Relaxed crystal structures

LuWO4 (P-1), no spin, relaxed in r2SCAN+U:
{"group": "P-1", "cell": {"a": 5.017, "b": 5.707, "c": 5.215, "alpha": 87.4, "beta": 95.37, "gamma": 90.88}, "sites": [["Lu", "2i", 0.0097, 0.1721, 0.2313], ["W", "2i", 0.4871, 0.6375, 0.2827], ["O", "2i", 0.2517, 0.1467, 0.6156], ["O", "2i", 0.2398, 0.8717, 0.1179], ["O", "2i", 0.3029, 0.401, 1.0703], ["O", "2i", 0.26, 0.6288, 0.5644]]}

Ca3Mn2WO9 (P21/c), relaxed in r2SCAN+U:
{"group": "P2_1/c", "cell": {"a": 7.777, "b": 5.503, "c": 17.785, "beta": 115.52}, "sites": [["Ca", "4e", 0.0777, 0.0371, 0.8354], ["Ca", "4e", 0.2345, 0.5545, 0.0029], ["Ca", "4e", 0.3893, 0.06, 0.1543], ["Mn", "2a", 0, 0, 0], ["Mn", "2b", 0.5, 0, 0], ["Mn", "4e", 0.1654, 0.5108, 0.1666], ["W", "4e", 0.3356, 0.0085, 0.3323], ["O", "4e", 0.1111, 0.1936, 0.5739], ["O", "4e", 0.1304, 0.0288, 0.3627], ["O", "4e", 0.1312, 0.6988, 0.5973], ["O", "4e", 0.1907, 0.2106, 0.2367], ["O", "4e", 0.2128, 0.7206, 0.2651], ["O", "4e", 0.2351, 0.5228, 0.4765], ["O", "4e", 0.4445, 0.2048, 0.8951], ["O", "4e", 0.4655, 0.0219, 0.7025], ["O", "4e", 0.4786, 0.6864, 0.9268]]}

Ca3Mn2WO9 (P21/c), relaxed in r2SCAN+U:
{"group": "P2_1/c", "cell": {"a": 9.437, "b": 5.382, "c": 16.615, "beta": 125.53}, "sites": [["W", "2a", 0, 0, 0], ["W", "2d", 0.5, 0, 0.5], ["Mn", "4e", -0.0049, -0.0019, 0.3289], ["Mn", "4e", 0.5016, 0.003, 0.1694], ["Ca", "4e", 0.2456, 0.992, 0.264], ["Ca", "4e", 0.2603, 0.9869, 0.6091], ["Ca", "4e", 0.2432, 0.9888, 0.9253], ["O", "4e", 0.2408, 0.0883, 0.0702], ["O", "4e", 0.2585, 0.086, 0.4111], ["O", "4e", 0.251, 0.0774, 0.7451], ["O", "4e", 0.0409, 0.7153, 0.278], ["O", "4e", 0.0463, 0.6925, 0.6105], ["O", "4e", 0.0446, 0.7115, 0.95], ["O", "4e", 0.4502, 0.6968, 0.077], ["O", "4e", 0.4588, 0.7138, 0.4205], ["O", "4e", 0.4588, 0.7013, 0.7502]]}
